Relaxed crystal structures

NbAlB2 (P-6m2), relaxed in r2SCAN:
{"group": "P-6m2", "cell": {"a": 2.999, "c": 11.284}, "sites": [["Al", "1a", 0, 0, 0], ["B", "2h", "1/3", "2/3", 0.1445], ["B", "2i", "2/3", "1/3", 0.1448], ["Nb", "2g", 0, 0, 0.2979], ["Al", "1d", "1/3", "2/3", 0.5]]}
